Relaxed structures: Fd-3m Ge(111) on I41/amd CaCrO4(100)

6 cells of Ge(111) on 2 of CaCrO4(100), with [1-21] along [010]; the film is strained by +4.2% and +4.2% in the plane and −1.9% along its normal. The learned potential PET-MAD placed the film on the substrate, for up to three pairs of terminations. DFT then relaxed up to 6 Å on each side of the interface, with the rest of the substrate held and the rest of the film rigid, and the same atoms of each slab alone.

The interface (Ca20Cr20Ge84H6O80), relaxed in r2SCAN+rVV10:
210
Lattice="0 7.2173 0 -12.5123 0 0 0 0 53.76" pbc="T T F"
O -9.941 3.602 6.714
O -3.684 3.602 6.714
O -10.39 7.202 6.713
O -4.134 7.202 6.713
O -8.338 1.289 7.888
O -2.082 1.289 7.888
O -11.992 2.297 7.891
O -5.735 2.297 7.891
Cr -10.974 3.598 7.944
Cr -4.718 3.598 7.944
O -11.995 4.896 7.901
O -5.739 4.896 7.901
O -8.335 5.907 7.904
O -2.079 5.907 7.904
Cr -9.357 7.206 7.943
Cr -3.1 7.206 7.943
Ca -7.874 3.598 8.063
Ca -1.618 3.598 8.063
Ca -12.459 7.207 8.063
Ca -6.203 7.207 8.063
O -10.006 3.594 9.283
O -3.75 3.594 9.283
O -10.325 7.212 9.283
O -4.069 7.212 9.283
O -6.808 0.003 10.292
O -0.552 0.003 10.292
O -7.263 3.6 10.292
O -1.007 3.6 10.292
O -8.81 1.297 11.595
O -2.554 1.297 11.595
O -11.522 2.306 11.602
O -5.266 2.306 11.602
Ca -9.397 3.607 11.571
Cr -6.262 3.605 11.592
Ca -3.14 3.607 11.571
Cr -0.006 3.605 11.592
O -11.525 4.906 11.592
O -5.269 4.906 11.592
O -8.805 5.914 11.591
O -2.548 5.914 11.591
Ca -10.934 7.215 11.569
Cr -7.812 7.216 11.591
Ca -4.678 7.215 11.569
Cr -1.556 7.216 11.591
O -6.811 0 12.885
O -0.554 0 12.885
O -7.266 3.609 12.885
O -1.01 3.609 12.885
O -10.394 0 13.875
O -4.138 0 13.875
O -9.939 3.609 13.875
O -3.683 3.609 13.875
Cr -9.384 0 15.184
Ca -6.256 0 15.184
Cr -3.128 0 15.184
Ca 0 0 15.184
O -8.375 1.309 15.184
O -2.119 1.309 15.184
O -11.958 2.299 15.184
O -5.702 2.299 15.184
Cr -10.948 3.609 15.184
Ca -7.82 3.609 15.184
Cr -4.692 3.609 15.184
Ca -1.564 3.609 15.184
O -11.958 4.918 15.184
O -5.702 4.918 15.184
O -8.375 5.908 15.184
O -2.119 5.908 15.184
O -10.394 0 16.494
O -4.138 0 16.494
O -9.939 3.609 16.494
O -3.683 3.609 16.494
O -6.811 0 17.483
O -0.554 0 17.483
O -7.266 3.609 17.483
O -1.01 3.609 17.483
Ca -10.938 0.003 18.776
Cr -7.823 0.004 18.77
Ca -4.685 0.001 18.808
O -8.824 1.303 18.78
O -2.564 1.3 18.807
O -11.511 2.312 18.787
O -5.253 2.311 18.8
Cr -12.51 3.613 18.771
Ca -9.396 3.612 18.776
Cr -6.259 3.608 18.773
Ca -3.136 3.61 18.808
O -11.509 4.912 18.78
O -5.257 4.909 18.807
O -8.823 5.921 18.785
O -2.569 5.919 18.798
Cr -1.562 7.216 18.772
O -6.815 0.009 20.076
O -7.287 3.604 20.058
O -1.007 3.62 20.076
O -0.535 7.21 20.058
O -10.382 0.023 21.133
O -9.953 3.633 21.133
O -4.14 0.006 21.248
O -3.683 3.617 21.248
Ca -12.485 0.002 22.235
Ca -7.851 3.61 22.235
Ca -6.312 0.011 22.281
Ca -1.512 3.62 22.281
Cr -2.996 0.021 22.433
O -1.982 1.32 22.38
O -5.825 2.311 22.411
Cr -4.827 3.629 22.433
O -5.843 4.928 22.384
O -1.998 5.92 22.414
Cr -9.453 0.006 22.488
O -8.434 1.296 22.538
O -11.873 2.309 22.49
Cr -10.883 3.615 22.488
O -11.902 4.905 22.539
O -8.464 5.917 22.491
O -10.656 0.006 23.766
O -9.68 3.613 23.766
O -3.775 0.048 23.949
O -4.049 3.654 23.949
Ge -0.832 3.419 25.248
Ge -6.994 7.029 25.247
Ge -9.263 3.498 25.597
Ge -11.075 7.107 25.597
Ge -4.805 3.497 25.686
Ge -3.019 7.105 25.686
Ge -7.036 2.219 26.092
Ge -0.789 5.826 26.093
Ge -11.346 2.312 26.304
Ge -8.992 5.921 26.303
Ge -2.753 2.296 26.403
Ge -5.072 5.905 26.401
Ge -7.044 2.313 28.625
Ge -0.782 5.92 28.626
Ge -11.22 2.284 28.758
Ge -2.863 2.268 28.83
Ge -9.118 5.893 28.757
Ge -4.963 5.878 28.829
Ge -9.112 1.103 29.486
Ge -4.982 1.098 29.505
Ge -0.776 1.075 29.52
Ge -11.226 4.711 29.486
Ge -7.05 4.684 29.519
Ge -2.845 4.707 29.505
Ge -9.126 1.095 31.964
Ge -4.955 1.095 31.964
Ge -0.784 1.095 31.964
Ge -11.211 4.704 31.964
Ge -7.041 4.704 31.964
Ge -2.87 4.704 31.964
Ge -9.125 3.501 32.715
Ge -4.954 3.501 32.715
Ge -0.783 3.501 32.715
Ge -11.21 7.11 32.715
Ge -7.04 7.11 32.715
Ge -2.869 7.11 32.715
Ge -9.126 3.501 35.167
Ge -4.955 3.501 35.167
Ge -0.784 3.501 35.167
Ge -11.211 7.11 35.167
Ge -7.041 7.11 35.167
Ge -2.87 7.11 35.167
Ge -11.21 2.298 35.918
Ge -7.04 2.298 35.918
Ge -2.869 2.298 35.918
Ge -9.125 5.907 35.918
Ge -4.954 5.907 35.918
Ge -0.783 5.907 35.918
Ge -11.211 2.298 38.37
Ge -7.041 2.298 38.37
Ge -2.87 2.298 38.37
Ge -9.126 5.907 38.37
Ge -4.955 5.907 38.37
Ge -0.784 5.907 38.37
Ge -9.125 1.095 39.121
Ge -4.954 1.095 39.121
Ge -0.783 1.095 39.121
Ge -11.21 4.704 39.121
Ge -7.04 4.704 39.121
Ge -2.869 4.704 39.121
Ge -9.122 1.096 41.575
Ge -4.951 1.096 41.575
Ge -0.78 1.096 41.575
Ge -11.207 4.705 41.575
Ge -7.036 4.705 41.575
Ge -2.866 4.705 41.575
Ge -9.121 3.502 42.334
Ge -4.95 3.502 42.334
Ge -0.78 3.502 42.334
Ge -11.207 7.111 42.334
Ge -7.036 7.111 42.334
Ge -2.865 7.111 42.334
Ge -9.125 3.502 44.785
Ge -4.954 3.502 44.785
Ge -0.783 3.502 44.785
Ge -11.21 7.111 44.785
Ge -7.039 7.111 44.785
Ge -2.868 7.111 44.785
Ge -11.209 2.3 45.499
Ge -7.038 2.3 45.499
Ge -2.868 2.3 45.499
Ge -9.124 5.908 45.499
Ge -4.953 5.908 45.499
Ge -0.782 5.908 45.499
H -11.209 2.298 47.044
H -7.038 2.298 47.044
H -2.867 2.298 47.044
H -9.123 5.907 47.044
H -4.952 5.907 47.044
H -0.782 5.907 47.044

The strained slab of Fd-3m Ge(111) alone (Ge84H6), relaxed in r2SCAN+rVV10:
90
Lattice="0 7.2173 0 -12.5123 0 0 0 0 35.84" pbc="T T F"
Ge -4.96 3.466 6.921
Ge -11.216 7.074 6.919
Ge -9.131 3.465 7.774
Ge -0.789 3.465 7.775
Ge -7.045 7.074 7.775
Ge -2.874 7.074 7.773
Ge -11.216 2.14 8.125
Ge -6.935 2.334 8.121
Ge -2.985 2.334 8.12
Ge -4.96 5.75 8.125
Ge -9.241 5.942 8.12
Ge -0.678 5.943 8.121
Ge -11.213 2.27 10.626
Ge -7.05 2.268 10.623
Ge -2.864 2.268 10.623
Ge -9.12 5.877 10.623
Ge -4.957 5.879 10.626
Ge -0.793 5.876 10.623
Ge -9.125 1.073 11.387
Ge -4.957 1.074 11.383
Ge -0.788 1.073 11.387
Ge -11.213 4.682 11.383
Ge -7.044 4.682 11.387
Ge -2.869 4.683 11.387
Ge -9.126 1.066 13.851
Ge -4.955 1.066 13.851
Ge -0.784 1.066 13.851
Ge -11.211 4.675 13.851
Ge -7.041 4.675 13.851
Ge -2.87 4.675 13.851
Ge -9.125 3.472 14.603
Ge -4.954 3.472 14.603
Ge -0.784 3.472 14.603
Ge -11.211 7.08 14.603
Ge -7.04 7.08 14.603
Ge -2.869 7.08 14.603
Ge -9.126 3.472 17.055
Ge -4.955 3.472 17.055
Ge -0.784 3.472 17.055
Ge -11.211 7.081 17.055
Ge -7.041 7.081 17.055
Ge -2.87 7.081 17.055
Ge -11.211 2.269 17.806
Ge -7.04 2.269 17.806
Ge -2.869 2.269 17.806
Ge -9.125 5.878 17.806
Ge -4.954 5.878 17.806
Ge -0.784 5.878 17.806
Ge -11.211 2.269 20.257
Ge -7.041 2.269 20.257
Ge -2.87 2.269 20.257
Ge -9.126 5.878 20.257
Ge -4.955 5.878 20.257
Ge -0.784 5.878 20.257
Ge -9.125 1.066 21.009
Ge -4.954 1.066 21.009
Ge -0.784 1.066 21.009
Ge -11.211 4.675 21.009
Ge -7.04 4.675 21.009
Ge -2.869 4.675 21.009
Ge -9.122 1.067 23.462
Ge -4.951 1.067 23.462
Ge -0.78 1.067 23.462
Ge -11.207 4.676 23.462
Ge -7.037 4.676 23.462
Ge -2.866 4.676 23.462
Ge -9.121 3.473 24.221
Ge -4.951 3.473 24.221
Ge -0.78 3.473 24.221
Ge -11.207 7.082 24.221
Ge -7.036 7.082 24.221
Ge -2.865 7.082 24.221
Ge -9.125 3.473 26.673
Ge -4.954 3.473 26.673
Ge -0.783 3.473 26.673
Ge -11.21 7.082 26.673
Ge -7.039 7.082 26.673
Ge -2.869 7.082 26.673
Ge -11.209 2.271 27.386
Ge -7.038 2.271 27.386
Ge -2.868 2.271 27.386
Ge -9.124 5.879 27.386
Ge -4.953 5.879 27.386
Ge -0.782 5.879 27.386
H -11.209 2.269 28.931
H -7.038 2.269 28.931
H -2.867 2.269 28.931
H -9.123 5.878 28.931
H -4.953 5.878 28.931
H -0.782 5.878 28.931
